Relaxed structures: IrCu3Al6

Films of IrCu3Al6 with (11-20) faces were cut to different thicknesses. Each has the bulk's composition, and bare surfaces. The in-plane lattice was held at the bulk's, and all atoms relaxed.

The (11-20) surface of IrCu3Al6 (P3m1), 4.1 Å film, relaxed in r2SCAN:
20
Lattice="9.9825 0 0 0 7.196 0 0 0 15.074" pbc="T T F"
Al 9.341 5.944 6.434
Al 4.243 6 6.425
Cu 3.575 1.242 6.523
Cu 8.48 1.229 6.509
Al 2.523 3.583 6.526
Cu 4.987 3.557 6.517
Al 6.011 1.215 6.58
Ir 0.003 3.549 6.618
Al 7.476 3.557 6.564
Al 1.088 1.305 6.676
Al 1.088 4.903 8.398
Al 6.011 4.813 8.494
Ir 0.003 7.147 8.456
Al 2.523 7.181 8.548
Al 7.476 7.155 8.51
Al 9.341 2.346 8.64
Al 4.243 2.402 8.649
Cu 3.575 4.84 8.551
Cu 8.48 4.827 8.565
Cu 4.987 7.155 8.557

The (11-20) surface of IrCu3Al6 (P3m1), 4.1 Å film, relaxed in PBEsol:
20
Lattice="9.9673 0 0 0 7.1843 0 0 0 15.074" pbc="T T F"
Al 9.33 5.935 6.407
Al 4.234 5.991 6.411
Cu 3.573 1.246 6.524
Cu 8.477 1.235 6.518
Cu 4.973 3.547 6.522
Al 2.514 3.581 6.52
Al 6.008 1.209 6.571
Ir 9.964 3.537 6.629
Al 7.458 3.559 6.551
Al 1.088 1.293 6.654
Al 1.088 4.885 8.42
Ir 9.964 7.129 8.445
Cu 3.573 4.838 8.55
Al 6.008 4.801 8.503
Al 7.458 7.151 8.523
Cu 8.477 4.827 8.556
Cu 4.973 7.139 8.552
Al 2.514 7.173 8.554
Al 9.33 2.343 8.667
Al 4.234 2.399 8.663

The (11-20) surface of IrCu3Al6 (P3m1), 6.2 Å film, relaxed in r2SCAN:
30
Lattice="9.9825 0 0 0 7.196 0 0 0 17.148" pbc="T T F"
Al 4.274 6.001 6.43
Al 9.49 5.976 6.438
Al 2.485 3.601 6.475
Al 7.481 3.552 6.518
Cu 3.564 1.201 6.554
Al 6.01 1.241 6.554
Cu 8.487 1.208 6.569
Al 1.068 1.288 6.607
Cu 4.96 3.583 6.57
Ir 9.978 3.583 6.566
Al 7.458 0.01 8.574
Al 4.189 2.395 8.574
Al 9.4 2.413 8.574
Al 1.026 4.747 8.574
Cu 3.543 4.834 8.574
Al 6.005 4.785 8.574
Cu 8.431 4.843 8.574
Al 2.498 7.143 8.574
Cu 4.999 7.149 8.574
Ir 0.003 7.153 8.574
Al 1.068 1.288 10.541
Cu 3.564 1.201 10.594
Al 6.01 1.241 10.594
Cu 8.487 1.208 10.58
Cu 4.96 3.583 10.578
Al 7.481 3.552 10.63
Ir 9.978 3.583 10.582
Al 2.485 3.601 10.673
Al 4.274 6.001 10.718
Al 9.49 5.976 10.71

The (11-20) surface of IrCu3Al6 (P3m1), 6.2 Å film, relaxed in PBEsol:
30
Lattice="9.9673 0 0 0 7.1843 0 0 0 17.148" pbc="T T F"
Al 4.269 5.99 6.42
Al 9.464 5.97 6.427
Al 2.48 3.608 6.465
Al 7.465 3.554 6.519
Cu 3.562 1.203 6.551
Al 6.008 1.234 6.557
Cu 8.483 1.206 6.566
Al 1.073 1.286 6.615
Cu 4.95 3.571 6.568
Ir 9.96 3.575 6.569
Al 7.445 0.01 8.574
Al 4.169 2.392 8.574
Al 9.36 2.405 8.574
Al 1.032 4.731 8.574
Cu 3.549 4.828 8.574
Al 6.001 4.77 8.574
Cu 8.43 4.838 8.574
Ir 0 7.137 8.574
Al 2.495 7.126 8.574
Cu 4.984 7.132 8.574
Al 1.073 1.286 10.533
Cu 3.562 1.203 10.597
Al 6.008 1.234 10.591
Cu 8.483 1.206 10.582
Cu 4.95 3.571 10.58
Al 7.465 3.554 10.629
Ir 9.96 3.575 10.579
Al 2.48 3.608 10.683
Al 4.269 5.99 10.728
Al 9.464 5.97 10.721

The (11-20) surface of IrCu3Al6 (P3m1), 8.3 Å film, relaxed in r2SCAN:
40
Lattice="9.9825 0 0 0 7.196 0 0 0 19.222" pbc="T T F"
Al 2.49 3.634 6.446
Al 4.282 6.01 6.436
Cu 3.569 1.202 6.544
Al 6.004 1.225 6.536
Al 7.488 3.549 6.486
Al 9.456 5.942 6.451
Cu 8.491 1.218 6.572
Al 1.08 1.309 6.586
Cu 4.967 3.592 6.555
Ir 9.978 3.572 6.559
Al 1.034 4.759 8.541
Al 6.009 4.796 8.529
Al 2.488 7.166 8.526
Al 7.451 7.194 8.535
Al 4.208 2.395 8.551
Al 9.476 2.414 8.596
Cu 3.539 4.821 8.61
Cu 8.434 4.805 8.62
Cu 4.993 7.171 8.643
Ir 9.979 7.18 8.553
Cu 3.539 1.223 10.612
Cu 8.434 1.207 10.602
Cu 4.993 3.573 10.579
Al 9.476 6.012 10.626
Al 1.034 1.161 10.681
Al 6.009 1.198 10.693
Al 2.488 3.568 10.696
Al 7.451 3.596 10.687
Ir 9.979 3.582 10.67
Al 4.208 5.993 10.671
Al 1.08 4.907 12.636
Cu 3.569 4.8 12.678
Al 6.004 4.823 12.686
Cu 8.491 4.816 12.65
Al 7.488 7.147 12.736
Cu 4.967 7.19 12.667
Ir 9.978 7.17 12.663
Al 2.49 0.036 12.776
Al 9.456 2.344 12.771
Al 4.282 2.412 12.786

The (11-20) surface of IrCu3Al6 (P3m1), 8.3 Å film, relaxed in PBEsol:
40
Lattice="9.9673 0 0 0 7.1843 0 0 0 19.222" pbc="T T F"
Al 2.485 3.636 6.442
Al 9.429 5.94 6.442
Al 4.277 6 6.429
Cu 3.567 1.205 6.542
Al 6.004 1.216 6.535
Al 7.471 3.547 6.494
Cu 8.485 1.217 6.575
Al 1.083 1.305 6.589
Cu 4.957 3.58 6.556
Ir 9.96 3.566 6.565
Al 7.437 0.003 8.545
Al 1.04 4.748 8.546
Al 6.006 4.787 8.534
Al 2.485 7.154 8.529
Al 4.197 2.389 8.553
Al 9.444 2.406 8.599
Cu 3.542 4.813 8.607
Cu 8.432 4.8 8.614
Cu 4.979 7.156 8.641
Ir 9.962 7.165 8.552
Cu 3.542 1.221 10.615
Cu 8.432 1.208 10.608
Cu 4.979 3.564 10.581
Al 9.444 5.998 10.623
Al 1.04 1.156 10.676
Al 6.006 1.195 10.688
Al 2.485 3.562 10.693
Al 7.437 3.595 10.677
Ir 9.962 3.573 10.67
Al 4.197 5.981 10.67
Cu 8.485 4.809 12.647
Al 1.083 4.897 12.633
Cu 3.567 4.797 12.68
Al 6.004 4.808 12.687
Al 7.471 7.139 12.728
Cu 4.957 7.172 12.666
Ir 9.96 7.158 12.658
Al 2.485 0.044 12.78
Al 9.429 2.347 12.78
Al 4.277 2.408 12.793
